Relaxed point defects in InPCdSe (Pmn21)

Each is one defect in a periodic cell, named by the atoms that it adds and removes. Nearby atoms may have rearranged, and its site needn't be the most stable one. Unless it was free, the lattice is the bulk crystal's, which may come from another functional.

One interstitial P atom (Cd12In12P13Se12, charge +2, atomic moments summing to 0.5 μB), loosely relaxed in r2SCAN:
49
Lattice="0 8.548 -6.0336 0 8.548 6.0336 12.6631 0 0" pbc="T T T"
P 10.568 9.426 -4.714
P 2.212 9.58 -4.555
P 6.255 9.577 -4.55
Cd 2.176 11.632 -3.078
Cd 6.284 11.623 -3.068
Cd 10.563 11.59 -3.11
In 6.324 7.547 -3.021
In 10.564 7.472 -2.975
In 2.139 7.552 -3.025
P 0.031 7.491 -1.619
P 4.232 7.475 -1.594
P 8.432 7.488 -1.618
Se 0.043 3.193 -1.509
Se 4.242 3.189 -1.458
Se 8.427 3.187 -1.507
Se 0.011 11.678 -1.525
Se 8.456 11.681 -1.523
Se 4.228 11.714 -1.411
P 10.561 16.453 -0.4
Cd 0.068 5.474 -0.117
Cd 4.243 5.473 -0.06
Cd 8.398 5.472 -0.115
In 8.435 9.471 -0.052
Cd 0.018 13.927 -0.08
Cd 8.453 13.929 -0.074
Cd 4.234 14.021 -0.08
In 4.236 0.962 -0.044
In 0.231 1.084 -0.016
In 8.234 1.082 -0.013
In 0.035 9.473 -0.049
In 4.229 9.455 -0.018
P 10.566 9.584 1.33
Se 10.566 5.245 1.442
P 2.113 9.594 1.403
P 6.351 9.588 1.39
Se 2.122 13.908 1.53
Se 6.343 13.906 1.531
Se 2.119 5.364 1.572
Se 6.355 5.358 1.585
Se 10.568 13.801 1.585
In 10.563 7.517 2.73
Cd 2.176 11.621 2.904
Cd 6.302 11.613 2.892
In 2.178 7.607 2.959
In 6.287 7.611 2.954
Cd 10.567 11.504 2.962
P 4.236 7.505 4.45
P 8.529 7.499 4.451
P 12.597 7.502 4.451

One interstitial P atom (Cd12In12P13Se12, charge -2, atomic moments summing to 0.6 μB), loosely relaxed in r2SCAN:
49
Lattice="0 8.548 -6.0336 0 8.548 6.0336 12.6631 0 0" pbc="T T T"
P 2.044 9.636 -4.637
P 6.4 9.634 -4.638
P 10.563 9.035 -4.245
Cd 10.554 11.364 -3.222
In 2.031 7.636 -3.055
In 6.41 7.636 -3.054
Cd 2.11 11.626 -3.08
Cd 6.343 11.623 -3.078
In 10.558 7.203 -2.644
Se 0.413 3.303 -1.776
Se 8.023 3.312 -1.793
P 4.221 7.484 -1.72
Se 4.234 3.248 -1.469
Se 4.225 11.738 -1.451
Se 8.486 11.747 -1.487
Se 12.626 11.749 -1.493
P 0.096 7.379 -1.402
P 8.352 7.378 -1.407
Cd 4.211 14.176 -0.31
P 10.534 2.727 -0.081
Cd 4.22 5.537 -0.083
In 4.222 9.413 -0.106
Cd 8.538 14.092 -0.119
Cd 12.564 14.093 -0.124
In 4.223 1.03 0.029
Cd 0.005 5.231 0.003
Cd 8.42 5.228 -0.006
In 8.486 9.516 -0.023
In 12.631 9.523 -0.022
In 8.635 1.051 0.062
In 12.47 1.061 0.052
P 2.141 9.617 1.316
P 6.306 9.605 1.308
Se 6.284 14.078 1.345
P 10.557 9.673 1.447
Se 2.147 14.069 1.355
Se 2.152 5.416 1.634
Se 6.284 5.416 1.639
Se 10.553 13.757 1.605
Se 10.545 5.426 1.682
Cd 2.378 11.757 2.626
Cd 6.069 11.758 2.593
In 2.053 7.721 3.006
In 6.392 7.72 3.01
In 10.554 7.668 2.995
Cd 10.55 11.547 3.222
P 4.221 7.704 4.341
P 8.474 7.625 4.461
P 12.633 7.629 4.457

One interstitial In atom (Cd12In13P12Se12, charge +3), relaxed in r2SCAN:
49
Lattice="0 8.548 -6.0336 0 8.548 6.0336 12.6631 0 0" pbc="T T T"
P 6.379 9.527 -4.643
P 10.517 9.528 -4.648
P 2.116 9.588 -4.588
Cd 6.114 11.74 -3.19
Cd 10.787 11.734 -3.186
In 6.178 7.393 -3.073
In 10.702 7.388 -3.079
In 2.108 7.547 -3.087
In 8.449 9.67 -3.092
Cd 2.121 11.624 -3.103
P 8.438 7.527 -1.669
P 0.052 7.481 -1.611
P 4.162 7.481 -1.609
Se 0.014 3.175 -1.471
Se 4.224 3.175 -1.468
Se 8.449 3.216 -1.549
Se 0.048 11.706 -1.451
Se 4.193 11.707 -1.451
Se 8.45 11.707 -1.481
In 8.447 0.937 -0.266
In 0.117 0.96 -0.089
In 4.116 0.958 -0.091
Cd 0.083 5.46 -0.108
Cd 4.139 5.461 -0.107
Cd 0.057 14.013 -0.109
Cd 4.168 14.013 -0.109
Cd 8.45 5.395 -0.049
In 0.036 9.464 -0.042
In 4.196 9.465 -0.042
Cd 8.439 14.182 -0.029
In 8.447 9.451 0.183
P 2.116 9.565 1.396
P 6.275 9.554 1.408
P 10.619 9.551 1.408
Se 6.304 5.406 1.463
Se 10.587 5.404 1.473
Se 6.316 13.812 1.476
Se 10.567 13.807 1.47
Se 2.112 5.359 1.583
Se 2.112 13.87 1.55
Cd 2.119 11.575 2.914
Cd 6.293 11.561 2.92
Cd 10.608 11.558 2.921
In 2.11 7.602 2.988
In 6.275 7.583 2.983
In 10.608 7.585 2.989
P 8.44 7.456 4.306
P 0.011 7.494 4.44
P 4.213 7.494 4.437

Se in place of one In atom (Cd12In11P12Se13, charge +1), relaxed in r2SCAN:
48
Lattice="0 8.548 -6.0336 0 8.548 6.0336 12.6631 0 0" pbc="T T T"
P 10.642 9.468 -4.651
P 2.026 9.459 -4.641
P 6.331 9.567 -4.614
Cd 2.031 11.596 -3.182
Cd 10.627 11.598 -3.184
In 6.331 7.556 -3.052
Cd 6.332 11.609 -3.114
In 2.094 7.488 -2.992
In 10.571 7.497 -2.999
Se 12.66 3.444 -1.638
P 4.223 7.498 -1.616
P 8.443 7.504 -1.619
P -0.001 7.558 -1.587
Se 4.167 11.681 -1.551
Se 8.495 11.68 -1.548
Se 12.661 11.747 -1.475
Se 4.211 3.187 -1.439
Se 8.451 3.192 -1.438
Cd 4.25 13.98 -0.163
Cd 8.395 13.981 -0.166
In 4.233 0.934 -0.06
In 8.43 0.935 -0.064
Cd 4.197 5.494 -0.052
Cd 8.469 5.501 -0.054
Cd 12.659 5.546 -0.068
Se 0.007 0.932 -0.001
In -0.001 9.532 -0.001
In 4.215 9.49 -0.034
In 8.447 9.49 -0.03
Cd 12.658 13.974 0.008
P 2.112 9.599 1.411
P 6.328 9.618 1.38
P 10.55 9.607 1.412
Se 6.333 5.369 1.547
Se 2.17 13.901 1.504
Se 6.325 13.878 1.521
Se 10.481 13.908 1.499
Se 2.074 5.415 1.607
Se 10.586 5.422 1.612
In 6.326 7.625 2.945
Cd 2.126 11.627 2.919
Cd 10.534 11.638 2.918
In 2.124 7.667 3.046
In 10.529 7.677 3.047
Cd 6.331 11.608 2.956
P 4.244 7.5 4.413
P 8.409 7.501 4.41
P 12.658 7.538 4.584

Se in place of one In atom (Cd12In11P12Se13, charge +2, atomic moments summing to 0.6 μB), relaxed in r2SCAN:
48
Lattice="0 8.548 -6.0336 0 8.548 6.0336 12.6631 0 0" pbc="T T T"
P 1.991 9.493 -4.669
P 10.671 9.489 -4.668
P 6.332 9.578 -4.615
Cd 2.029 11.624 -3.169
Cd 10.63 11.617 -3.166
In 6.33 7.558 -3.064
Cd 6.332 11.627 -3.125
In 2.086 7.489 -3.007
In 10.572 7.484 -3.008
Se 0.004 3.377 -1.561
P 4.215 7.523 -1.637
P 8.444 7.523 -1.636
P 12.66 7.533 -1.596
Se 4.17 11.681 -1.558
Se 8.492 11.681 -1.556
Se 0 11.738 -1.468
Se 4.219 3.202 -1.438
Se 8.454 3.204 -1.434
In 4.249 0.943 -0.085
In 8.413 0.941 -0.087
Cd 4.202 5.517 -0.07
Cd 8.466 5.52 -0.065
Cd 4.245 13.961 -0.15
Cd 8.395 13.961 -0.15
Se -0.001 0.901 0
Cd 12.659 5.555 -0.022
In 0 9.513 0.004
In 4.224 9.501 -0.036
In 8.438 9.499 -0.034
Cd 12.654 13.971 0.005
P 2.112 9.597 1.404
P 6.33 9.615 1.386
P 10.55 9.597 1.405
Se 6.331 5.38 1.528
Se 2.146 13.885 1.522
Se 6.322 13.878 1.523
Se 10.499 13.883 1.519
Se 2.087 5.427 1.608
Se 10.576 5.425 1.617
In 6.326 7.618 2.945
Cd 2.156 11.606 2.924
Cd 6.337 11.612 2.949
Cd 10.516 11.607 2.925
In 2.16 7.677 3.041
In 10.495 7.678 3.043
P 4.251 7.486 4.428
P 8.403 7.484 4.427
P 12.66 7.557 4.579

P in place of one Cd atom (Cd11In12P13Se12, charge +3), loosely relaxed in r2SCAN:
48
Lattice="0 8.548 -6.0336 0 8.548 6.0336 12.6631 0 0" pbc="T T T"
P 6.336 9.644 -4.656
P 2.133 9.677 -4.617
P 10.539 9.682 -4.611
In 6.33 7.634 -3.113
Cd 6.334 11.603 -3.063
Cd 2.192 11.715 -3.098
Cd 10.488 11.722 -3.091
In 2.101 7.732 -3.031
In 10.557 7.732 -3.03
P 4.222 7.447 -1.682
P 8.438 7.448 -1.68
Se 4.207 3.216 -1.561
Se 8.466 3.219 -1.564
P 12.662 7.56 -1.637
Se 0.003 3.139 -1.476
Se 4.211 11.668 -1.415
Se 8.458 11.67 -1.418
Se 0.005 12.065 -1.282
Cd 4.324 13.999 -0.185
Cd 8.34 13.999 -0.182
Cd 4.273 5.458 -0.109
Cd 8.382 5.457 -0.111
Cd 12.659 5.489 -0.132
P 0 14.043 -0.073
In 4.24 1.025 -0.049
In 8.435 1.032 -0.046
In 4.22 9.387 -0.025
In 8.448 9.391 -0.027
In 0.003 0.967 0.1
In 0.002 9.405 0.112
Se 1.839 13.968 1.289
Se 10.821 13.97 1.293
P 6.333 9.528 1.37
Se 2.107 5.37 1.493
Se 10.548 5.373 1.492
P 2.115 9.494 1.461
P 10.551 9.497 1.458
Se 6.33 13.897 1.549
Se 6.329 5.343 1.575
Cd 2.075 11.531 2.924
Cd 10.599 11.538 2.915
Cd 6.336 11.56 2.867
In 2.18 7.476 3.044
In 10.48 7.481 3.041
In 6.334 7.587 2.986
P 4.249 7.535 4.464
P 8.416 7.538 4.47
P -0.001 7.279 4.625

P in place of one Cd atom (Cd11In12P13Se12, charge +2, atomic moments summing to 0.6 μB), loosely relaxed in r2SCAN:
48
Lattice="0 8.548 -6.0336 0 8.548 6.0336 12.6631 0 0" pbc="T T T"
P 6.33 9.632 -4.649
P 2.141 9.659 -4.636
P 10.518 9.656 -4.639
In 6.331 7.637 -3.07
Cd 6.339 11.608 -3.07
Cd 2.148 11.658 -3.089
Cd 10.528 11.655 -3.09
In 2.094 7.734 -3.021
In 10.569 7.734 -3.021
P 4.21 7.471 -1.655
P 8.452 7.477 -1.654
Se 4.191 3.211 -1.56
Se 8.482 3.214 -1.563
P 0 7.509 -1.627
Se 0.006 3.16 -1.494
Se 0.007 11.711 -1.445
Se 4.213 11.675 -1.424
Se 8.464 11.679 -1.425
Cd 4.279 14 -0.168
Cd 8.383 14 -0.162
In 4.238 1 -0.052
In 8.42 1.004 -0.054
Cd 4.246 5.46 -0.106
Cd 8.415 5.462 -0.108
Cd 12.659 5.471 -0.104
P 12.661 14.097 -0.074
In 0 9.432 0.03
In 4.201 9.415 0
In 8.463 9.423 0
In -0.001 1.013 0.094
Se 1.84 14.032 1.326
Se 10.812 14.034 1.334
P 6.331 9.543 1.379
Se 2.105 5.363 1.531
Se 10.554 5.365 1.535
P 2.083 9.498 1.459
P 10.581 9.503 1.459
Se 6.328 13.918 1.541
Se 6.332 5.346 1.557
Cd 2.07 11.572 2.875
Cd 6.336 11.58 2.874
Cd 10.607 11.582 2.871
In 6.337 7.585 2.98
In 2.162 7.5 3.06
In 10.509 7.506 3.061
P 4.253 7.521 4.451
P 8.418 7.52 4.454
P 0.003 7.367 4.652

P in place of one In atom (Cd12In11P13Se12, charge +2), relaxed in r2SCAN:
48
Lattice="0 8.548 -6.0336 0 8.548 6.0336 12.6631 0 0" pbc="T T T"
P 1.852 9.54 -4.777
P 10.809 9.54 -4.779
P 6.33 9.597 -4.639
Cd 2.004 11.611 -3.181
Cd 10.657 11.607 -3.176
In 2.049 7.538 -3.066
In 10.605 7.538 -3.07
In 6.327 7.579 -3.09
Cd 6.332 11.647 -3.143
P 4.191 7.557 -1.686
P 8.464 7.557 -1.687
P 12.657 7.47 -1.593
Se 4.161 11.691 -1.577
Se 8.501 11.691 -1.574
Se 4.221 3.221 -1.438
Se 8.451 3.222 -1.429
Se 0.001 11.757 -1.447
Se 0.003 2.904 -1.24
In 4.22 0.957 -0.084
In 8.444 0.954 -0.081
Cd 4.189 5.568 -0.098
Cd 8.472 5.572 -0.094
In 4.231 9.512 -0.053
In 8.434 9.51 -0.052
Cd 4.205 13.944 -0.117
Cd 8.443 13.947 -0.12
P 0.002 0.933 -0.004
Cd 12.658 5.499 0.012
In 0 9.491 -0.016
Cd 12.657 14.061 -0.026
P 2.11 9.584 1.392
P 6.332 9.6 1.39
P 10.553 9.586 1.392
Se 6.328 5.399 1.497
Se 6.326 13.884 1.508
Se 2.097 5.43 1.615
Se 10.562 5.427 1.622
Se 2.099 13.847 1.572
Se 10.551 13.847 1.568
Cd 6.339 11.618 2.93
In 6.327 7.604 2.968
Cd 2.16 11.547 2.962
Cd 10.507 11.549 2.963
In 2.147 7.69 3.059
In 10.509 7.691 3.059
P 4.237 7.478 4.449
P 8.419 7.48 4.447
P 12.66 7.737 4.639

Cd in place of one Se atom (Cd13In12P12Se11, charge +4), relaxed in r2SCAN:
48
Lattice="0 8.548 -6.0336 0 8.548 6.0336 12.6631 0 0" pbc="T T T"
P 2.162 9.548 -4.656
P 10.586 9.548 -4.725
P 6.351 9.578 -4.639
Cd 10.097 11.675 -3.571
Cd 2.552 11.649 -3.419
Cd 6.187 11.631 -3.221
In 6.312 7.581 -3.105
In 2.229 7.602 -3.044
In 10.55 7.783 -2.945
P 0.053 7.448 -1.707
P 8.425 7.431 -1.689
P 4.278 7.475 -1.615
Se 0.085 3.194 -1.503
Se 4.241 3.179 -1.48
Se 8.418 3.164 -1.46
Se 8.469 11.725 -1.481
Se 4.237 11.741 -1.441
In 4.271 0.95 -0.07
Cd 0.054 5.437 -0.142
Cd 4.246 5.456 -0.112
Cd 8.442 5.46 -0.124
In 4.258 9.455 -0.083
Cd 4.253 14.059 -0.115
Cd 8.313 14.186 -0.088
In 8.415 0.935 -0.047
In 0.081 1.032 -0.041
In 8.325 9.303 -0.049
Cd 10.543 11.752 0.106
In 0.12 9.016 0.191
Cd 0.083 14.534 0.204
P 10.56 9.537 1.349
P 2.187 9.597 1.398
P 6.312 9.607 1.392
Se 2.114 5.416 1.524
Se 6.365 5.364 1.515
Se 10.597 5.467 1.485
Se 2.182 13.904 1.549
Se 6.316 13.882 1.542
Se 10.547 13.914 1.561
In 6.309 7.594 2.917
Cd 2.178 11.612 2.911
Cd 6.326 11.606 2.929
In 2.234 7.61 3.003
In 10.571 7.506 3.152
Cd 10.57 11.49 3.151
P 4.289 7.508 4.419
P 0.083 7.605 4.376
P 8.403 7.557 4.361

Cd in place of one Se atom (Cd13In12P12Se11, charge -2), loosely relaxed in r2SCAN:
48
Lattice="0 8.548 -6.0336 0 8.548 6.0336 12.6631 0 0" pbc="T T T"
P 2.107 9.511 -4.654
P 10.529 9.525 -4.685
P 6.312 9.608 -4.606
Cd 11.054 11.758 -3.618
Cd 1.266 11.455 -3.22
In 2.112 7.58 -3.012
In 6.306 7.611 -3.042
Cd 6.313 11.586 -2.963
In 10.535 7.715 -2.885
P 0.034 7.506 -1.57
P 4.226 7.509 -1.576
P 8.37 7.613 -1.561
Se 4.005 11.653 -1.564
Se 8.649 11.706 -1.573
Se 8.441 3.14 -1.457
Se 0.003 3.198 -1.435
Se 4.208 3.163 -1.44
Cd 12.133 11.982 -1.122
Cd 8.315 5.499 -0.189
In 0.008 0.9 -0.072
Cd 0.06 5.514 -0.076
Cd 4.192 5.477 -0.059
In 0.193 9.612 -0.092
Cd 4.2 13.888 -0.119
Cd 8.49 13.929 -0.105
In 4.217 0.908 -0.007
In 8.406 0.883 -0.011
In 4.231 9.528 -0.002
In 8.508 9.583 0.05
Cd 12.501 14.225 0.15
Se 10.453 5.544 1.363
P 6.352 9.611 1.421
P 10.645 9.557 1.428
P 2.189 9.493 1.504
Se 6.327 13.897 1.545
Se 2.124 5.29 1.599
Se 6.309 5.322 1.579
Se 2.111 13.906 1.58
Se 10.392 14.027 1.78
Cd 2.083 11.576 2.93
Cd 10.585 11.594 2.912
In 2.137 7.513 3.049
In 6.324 7.591 2.982
In 10.522 7.621 3.029
Cd 6.314 11.614 2.962
P 8.404 7.447 4.437
P 12.653 7.493 4.411
P 4.258 7.443 4.468

Cd in place of one Se atom (Cd13In12P12Se11, charge -4), relaxed in r2SCAN:
48
Lattice="0 8.548 -6.0336 0 8.548 6.0336 12.6631 0 0" pbc="T T T"
P 10.51 9.496 -4.733
P 6.282 9.574 -4.681
P 2.049 9.774 -4.517
Cd 11.171 11.603 -3.466
In 10.568 7.597 -3.015
In 2.067 7.738 -3.011
In 6.314 7.654 -3.024
Cd 6.213 11.548 -3.048
Cd 1.178 11.677 -2.5
P -0.001 7.557 -1.566
P 4.216 7.585 -1.591
P 8.412 7.581 -1.603
Se 8.462 3.149 -1.479
Se 12.649 3.181 -1.453
Se 4.062 11.682 -1.522
Se 8.382 11.696 -1.524
Se 4.228 3.147 -1.416
Cd 11.274 12.107 -0.773
Cd 0.807 13.712 -0.529
In 0.148 9.828 -0.281
Cd 8.37 5.51 -0.162
In 8.402 0.858 -0.064
Cd 0.047 5.523 -0.101
Cd 4.127 5.528 -0.115
Cd 4.266 13.934 -0.1
In 0.038 0.875 -0.037
In 4.087 0.868 0.042
In 8.517 9.541 0.045
In 4.242 9.558 0.028
Cd 8.498 13.934 -0.044
Se 10.478 5.443 1.409
P 10.658 9.503 1.433
P 2.136 9.567 1.433
P 6.364 9.572 1.444
Se 6.278 5.322 1.509
Se 10.65 13.951 1.541
Se 2.116 5.294 1.566
Se 6.365 13.909 1.602
Se 2.278 13.979 1.727
Cd 10.585 11.609 2.844
In 2.076 7.56 2.94
In 6.29 7.546 2.992
In 10.552 7.562 3.043
Cd 2.107 11.58 2.954
Cd 6.315 11.588 2.97
P 0.031 7.446 4.445
P 8.381 7.397 4.419
P 4.192 7.458 4.429

Cd in place of one Se atom (Cd13In12P12Se11, charge +3, atomic moments summing to 0.5 μB), relaxed in r2SCAN:
48
Lattice="0 8.548 -6.0336 0 8.548 6.0336 12.6631 0 0" pbc="T T T"
P 2.138 9.543 -4.655
P 10.579 9.539 -4.687
P 6.345 9.588 -4.619
Cd 2.539 11.636 -3.4
Cd 10.248 11.643 -3.425
In 6.319 7.589 -3.073
Cd 6.28 11.626 -3.148
In 2.179 7.594 -3.038
In 10.541 7.669 -2.992
P 0.026 7.455 -1.672
P 4.252 7.484 -1.618
P 8.427 7.463 -1.648
Se 0.029 3.187 -1.506
Se 4.231 3.178 -1.471
Se 8.415 3.172 -1.457
Se 4.241 11.74 -1.436
Se 8.494 11.732 -1.422
Cd 11.052 11.735 -0.267
In 4.264 0.947 -0.051
Cd 0.032 5.437 -0.121
Cd 4.25 5.467 -0.105
Cd 8.43 5.466 -0.105
In 4.239 9.457 -0.062
Cd 4.23 14.068 -0.112
Cd 8.329 14.136 -0.084
In 8.419 0.949 -0.029
In 0.046 1.008 -0.045
In 8.36 9.38 -0.029
In 0.069 9.165 0.125
Cd 0.047 14.387 0.109
P 2.154 9.605 1.399
P 6.306 9.598 1.398
P 10.527 9.582 1.377
Se 2.112 5.407 1.531
Se 6.351 5.361 1.543
Se 10.582 5.43 1.515
Se 2.145 13.9 1.545
Se 6.296 13.899 1.548
Se 10.505 13.873 1.538
In 6.317 7.601 2.947
Cd 2.15 11.612 2.933
Cd 6.322 11.608 2.925
In 2.182 7.616 3.001
Cd 10.529 11.557 3.046
In 10.543 7.564 3.078
P 4.258 7.519 4.412
P 8.409 7.549 4.393
P 0.037 7.578 4.376

Cd in place of one Se atom (Cd13In12P12Se11, charge -3, atomic moments summing to 0.5 μB), loosely relaxed in r2SCAN:
48
Lattice="0 8.548 -6.0336 0 8.548 6.0336 12.6631 0 0" pbc="T T T"
P 6.302 9.576 -4.654
P 10.563 9.557 -4.642
P 2.072 9.728 -4.5
Cd 10.981 11.596 -3.155
In 2.076 7.618 -3.069
Cd 6.231 11.591 -3.101
In 6.321 7.63 -3.013
In 10.575 7.591 -3.001
Cd 1.414 11.539 -2.523
P 0.017 7.426 -1.598
P 4.208 7.553 -1.612
P 8.429 7.551 -1.591
Se -0.001 3.172 -1.464
Se 8.45 3.156 -1.459
Se 4.139 11.7 -1.511
Se 8.366 11.717 -1.525
Se 4.2 3.176 -1.443
Cd 0.717 13.727 -0.899
In 0.213 9.729 -0.45
Cd 11.234 12.042 -0.445
Cd 4.152 5.526 -0.094
Cd 8.449 5.497 -0.109
Cd 4.207 13.979 -0.111
In 0.052 0.918 -0.005
In 4.122 0.927 0.034
In 8.441 0.909 -0.004
Cd 0.061 5.461 -0.043
In 4.25 9.542 -0.001
In 8.495 9.533 0.028
Cd 8.427 13.974 -0.049
P 10.681 9.531 1.349
P 2.125 9.599 1.366
P 6.359 9.578 1.438
Se 6.314 5.368 1.524
Se 10.537 5.381 1.525
Se 2.097 13.941 1.537
Se 2.142 5.302 1.599
Se 6.301 13.913 1.588
Se 10.545 13.926 1.578
In 2.085 7.621 2.905
Cd 2.096 11.617 2.89
Cd 10.563 11.567 2.888
In 6.304 7.583 3.027
In 10.548 7.614 3.014
Cd 6.307 11.599 2.963
P 0.023 7.547 4.405
P 4.176 7.511 4.427
P 8.413 7.463 4.448

Cd in place of one P atom (Cd13In12P11Se12, charge +1), relaxed in r2SCAN:
48
Lattice="0 8.548 -6.0336 0 8.548 6.0336 12.6631 0 0" pbc="T T T"
P 1.866 9.4 -4.891
P 6.212 9.61 -4.598
P 10.451 9.675 -4.611
Cd 2.063 11.422 -3.345
Cd 10.42 11.737 -3.177
In 2.072 7.61 -3.087
Cd 6.263 11.631 -3.083
In 6.325 7.617 -3.039
In 10.534 7.728 -3.015
P 4.191 7.534 -1.653
P 8.439 7.537 -1.597
P 12.647 7.515 -1.628
Se 12.646 11.662 -1.556
Se 4.286 3.098 -1.487
Se 12.635 3.255 -1.51
Se 4.071 11.662 -1.548
Se 8.389 11.76 -1.464
Se 8.487 3.241 -1.42
In 12.302 0.859 -0.337
Cd 4.367 5.447 -0.246
Cd 4.299 13.932 -0.16
Cd 8.389 14.097 -0.177
Cd 12.612 5.503 -0.086
In 4.141 0.878 -0.029
In 8.316 0.997 0.047
Cd 8.495 5.537 -0.045
In 0.004 9.417 0.031
In 4.215 9.482 -0.025
In 8.451 9.516 -0.01
Cd 0.1 13.562 0.311
Se 2.22 5.222 1.348
P 6.332 9.634 1.378
P 10.564 9.711 1.415
Se 6.365 5.38 1.543
P 2.108 9.506 1.462
Se 6.358 13.922 1.548
Se 10.515 14.067 1.484
Se 2.28 13.84 1.62
Se 10.632 5.655 1.768
In 2.362 7.43 2.909
In 6.409 7.647 2.936
Cd 6.412 11.631 2.935
Cd 10.532 11.781 2.881
Cd 2.137 11.521 3.01
In 10.73 8.192 3.464
Cd 0.124 5.924 3.564
P 4.354 7.447 4.422
P 8.441 7.627 4.437

Cd in place of one P atom (Cd13In12P11Se12, charge +3), relaxed in r2SCAN:
48
Lattice="0 8.548 -6.0336 0 8.548 6.0336 12.6631 0 0" pbc="T T T"
P 2.187 9.559 -4.627
P 6.329 9.575 -4.641
P 10.474 9.561 -4.63
In 6.33 7.602 -3.053
Cd 2.23 11.576 -3.086
Cd 6.321 11.589 -3.139
Cd 10.396 11.565 -3.077
In 2.13 7.601 -3.009
In 10.531 7.605 -3.012
P 12.66 7.537 -1.659
P 4.234 7.521 -1.615
P 8.429 7.527 -1.616
Se 12.647 11.739 -1.561
Se 0.003 3.187 -1.538
Se 4.258 3.191 -1.48
Se 8.424 3.198 -1.476
Se 4.258 11.726 -1.452
Se 8.376 11.731 -1.442
Cd 0.001 5.503 -0.194
In 4.27 0.982 -0.068
In 8.389 0.987 -0.067
Cd 4.329 5.482 -0.147
Cd 8.355 5.491 -0.149
Cd 4.289 14.003 -0.102
Cd 8.392 14.022 -0.112
In 0.008 9.456 -0.036
In 4.259 9.492 -0.039
In 8.401 9.493 -0.036
In 0 1.417 0.342
Cd 0.009 13.657 0.276
P 2.105 9.643 1.371
P 6.329 9.587 1.413
P 10.565 9.65 1.358
Se 2.117 5.324 1.487
Se 10.557 5.321 1.508
Se 6.341 5.355 1.567
Se 2.202 13.928 1.573
Se 6.341 13.923 1.554
Se 10.472 13.932 1.567
In 2.381 7.633 2.819
In 10.258 7.643 2.799
Cd 2.189 11.618 2.945
Cd 6.343 11.622 2.889
Cd 10.484 11.621 2.936
In 6.321 7.6 2.964
Cd 0 6.075 3.488
P 8.401 7.512 4.442
P 4.25 7.497 4.452

Cd in place of one P atom (Cd13In12P11Se12, charge +5), relaxed in r2SCAN:
48
Lattice="0 8.548 -6.0336 0 8.548 6.0336 12.6631 0 0" pbc="T T T"
P 10.479 9.55 -4.642
P 2.197 9.568 -4.63
P 6.337 9.595 -4.625
Cd 6.341 11.606 -3.16
In 2.148 7.626 -3.005
In 6.331 7.636 -3.047
In 10.514 7.611 -3.01
Cd 2.353 11.501 -3.043
Cd 10.32 11.458 -3.03
P 12.661 7.553 -1.689
P 4.235 7.58 -1.608
P 8.426 7.574 -1.608
Se 0.006 3.158 -1.539
Se 0.007 11.693 -1.5
Se 4.286 3.218 -1.448
Se 8.389 3.217 -1.446
Se 4.33 11.79 -1.438
Se 8.348 11.783 -1.43
Cd 12.637 5.487 -0.315
Cd 4.463 5.523 -0.237
Cd 8.175 5.523 -0.233
In 4.302 9.563 -0.064
In 8.366 9.553 -0.059
Cd 4.292 14.023 -0.068
Cd 8.373 14.022 -0.064
In 4.293 1.029 -0.041
In 8.378 1.022 -0.047
In 0.007 9.305 0.062
In 0.008 1.442 0.382
Cd 0.002 13.4 0.512
P 2.129 9.743 1.346
P 10.543 9.729 1.345
P 6.332 9.611 1.438
Se 2.132 5.409 1.533
Se 10.494 5.382 1.523
Se 6.317 5.396 1.611
Se 2.227 13.948 1.606
Se 10.436 13.932 1.61
Se 6.331 13.961 1.584
In 9.952 7.731 2.644
In 2.695 7.747 2.661
Cd 12.642 5.198 2.947
Cd 6.34 11.659 2.88
In 6.328 7.644 3.011
Cd 10.443 11.646 3.004
Cd 2.233 11.666 3.002
P 4.275 7.528 4.509
P 8.384 7.519 4.504

Cd in place of one P atom (Cd13In12P11Se12, charge -1), relaxed in r2SCAN:
48
Lattice="0 8.548 -6.0336 0 8.548 6.0336 12.6631 0 0" pbc="T T T"
P 10.673 9.537 -4.791
P 2 9.556 -4.78
P 6.338 9.644 -4.559
Cd 2.145 11.586 -3.287
Cd 10.539 11.575 -3.302
In 2.085 7.706 -3.068
In 10.575 7.692 -3.072
Cd 6.346 11.68 -3.057
In 6.329 7.625 -3.025
P 4.194 7.532 -1.633
P 8.465 7.529 -1.635
P 12.661 7.504 -1.624
Se 8.44 3.149 -1.47
Se 4.209 3.152 -1.474
Se 12.656 3.285 -1.548
Se 0.007 11.569 -1.539
Se 4.17 11.724 -1.502
Se 8.519 11.721 -1.501
Cd 4.194 5.469 -0.151
Cd 4.273 14.04 -0.155
Cd 8.373 14.038 -0.153
Cd 0.006 5.482 -0.092
Cd 8.456 5.469 -0.147
In 4.246 0.928 0.047
In 8.425 0.925 0.043
In 4.177 9.493 -0.01
In 8.488 9.49 -0.015
In 0 9.394 0.065
Cd 12.651 13.691 0.138
P 6.333 9.625 1.341
Se 6.324 5.39 1.497
P 2.111 9.549 1.469
P 10.549 9.535 1.469
Se 2.175 13.971 1.531
Se 10.471 13.95 1.539
Se 10.536 5.448 1.556
Se 2.127 5.463 1.573
Se 6.321 13.911 1.574
In 6.331 7.648 2.924
Cd 2.1 11.647 2.879
Cd 6.325 11.592 2.942
Cd 10.543 11.625 2.887
Cd 0.009 5.855 3.48
In 1.986 7.934 3.54
In 10.676 7.895 3.518
P 8.333 7.549 4.439
P 4.33 7.55 4.44
In 0.012 9.283 5.424
